Relaxed structures: Cd0.9375Mg0.0625Se0.5625Te0.4375/Hg0.5Cd0.5Se0.625Te0.375 on CdS0.4375Te0.5625(001)

Each layer is strained to the substrate's lattice, and an alloy is one quasirandom cell.

Bulk Hg0.5Cd0.5Se0.625Te0.375, strained in its (001) plane (8 Cd, 8 Hg, 10 Se and 6 Te atoms), relaxed in r2SCAN+rVV10:
32
Lattice="8.8204 0 0 0 8.8204 0 0 0 12.6972" pbc="T T T"
Cd 4.318 4.401 0.629
Hg 4.413 0.001 0.768
Hg 0.065 4.429 0.875
Hg 0.013 8.808 0.986
Se 6.558 0.014 2.398
Se 2.29 4.408 2.357
Te 6.528 4.437 2.371
Se 2.283 8.814 2.385
Hg 2.277 2.203 3.887
Hg 2.266 6.609 3.899
Hg 6.547 2.171 4.01
Cd 6.487 6.724 3.996
Te 0.042 2.183 5.581
Se 4.373 2.169 5.57
Te 0.006 6.611 5.552
Se 4.373 6.649 5.574
Cd 4.345 4.404 6.99
Cd 4.404 0.003 7.107
Cd 0.118 4.409 7.282
Hg 0.014 8.793 7.315
Se 2.317 4.418 8.731
Te 6.554 4.407 8.731
Se 2.29 8.81 8.72
Se 6.54 8.81 8.723
Cd 2.325 6.629 10.225
Cd 6.506 2.102 10.323
Hg 2.256 2.186 10.252
Cd 6.518 6.704 10.342
Te 0.007 2.171 11.908
Se 4.383 2.172 11.895
Se 4.382 6.638 11.898
Te 0.046 6.657 11.875

A superlattice of the two layers (33 Cd, 14 Hg, 1 Mg, 30 Se and 18 Te atoms), relaxed in r2SCAN:
96
Lattice="8.8204 0 0 0 8.8204 0 0 0 38.0827" pbc="T T T"
Cd 4.344 4.401 0.744
Cd 4.393 8.816 0.845
Cd 0.085 4.381 0.885
Cd 0.026 0.006 0.973
Se 2.236 0.009 2.422
Se 6.596 0.014 2.388
Se 2.245 4.391 2.408
Te 6.591 4.391 2.448
Cd 2.224 2.202 3.933
Cd 2.164 6.605 3.888
Cd 6.682 6.73 4.002
Cd 6.599 2.083 4.053
Se 4.372 2.122 5.522
Se 0.039 2.163 5.465
Se 0.047 6.655 5.512
Te 4.381 6.692 5.597
Cd 0.007 4.391 6.933
Cd 4.416 4.292 7.045
Cd 0.091 0.023 7.069
Mg 4.273 0.158 7.159
Se 2.222 0.08 8.677
Te 6.595 0.063 8.673
Te 6.653 4.336 8.716
Te 2.18 4.353 8.719
Cd 2.224 6.734 10.198
Cd 6.61 6.622 10.312
Cd 2.21 2.105 10.422
Cd 6.622 2.179 10.53
Se 0.041 2.156 11.963
Se 4.381 2.161 11.993
Te 0.044 6.659 11.964
Te 4.377 6.651 11.997
Cd 0.116 4.309 13.496
Cd 8.81 0.099 13.633
Cd 4.299 4.314 13.555
Cd 4.421 0.087 13.677
Se 2.183 0.06 15.133
Te 6.644 4.354 15.115
Se 6.638 0.068 15.166
Se 2.18 4.35 15.162
Cd 2.085 6.634 16.552
Cd 2.169 2.181 16.732
Cd 6.755 6.695 16.657
Cd 6.653 2.142 16.842
Se 4.378 2.164 18.224
Te 4.387 6.616 18.165
Se 0.036 2.173 18.313
Se 0.044 6.657 18.254
Cd 4.303 4.312 19.746
Hg 4.417 0.018 19.837
Hg 0.053 4.432 19.78
Hg 0.006 8.809 19.895
Se 2.232 0.009 21.383
Se 6.599 0.035 21.404
Se 2.221 4.404 21.375
Te 6.573 4.429 21.381
Hg 2.224 2.201 22.915
Hg 2.236 6.626 22.906
Hg 6.585 2.18 23.044
Cd 6.501 6.733 22.986
Se 4.369 2.172 24.556
Te 8.817 6.612 24.586
Se 4.372 6.652 24.558
Te 0.04 2.18 24.656
Cd 4.339 4.407 25.996
Cd 4.405 0.006 26.109
Cd 0.111 4.423 26.33
Hg 0.012 8.773 26.367
Se 2.321 4.42 27.76
Te 6.536 4.411 27.762
Se 2.303 8.813 27.752
Se 6.526 8.812 27.76
Hg 2.239 2.189 29.297
Cd 2.323 6.631 29.262
Cd 6.505 2.108 29.363
Cd 6.514 6.705 29.381
Se 4.378 2.173 30.935
Se 4.379 6.636 30.935
Te 0.044 6.657 30.921
Te 0.001 2.172 30.967
Cd 4.32 4.401 32.373
Hg 4.415 0 32.506
Hg 0.064 4.435 32.634
Hg 0.013 8.802 32.746
Se 2.298 4.424 34.111
Te 6.518 4.443 34.127
Se 2.293 8.805 34.141
Se 6.545 0.006 34.154
Hg 2.315 2.21 35.626
Hg 2.291 6.612 35.692
Hg 6.506 2.173 35.761
Cd 6.474 6.722 35.769
Te 0.043 2.166 37.278
Te 0.005 6.633 37.308
Se 4.368 2.169 37.375
Se 4.382 6.64 37.386
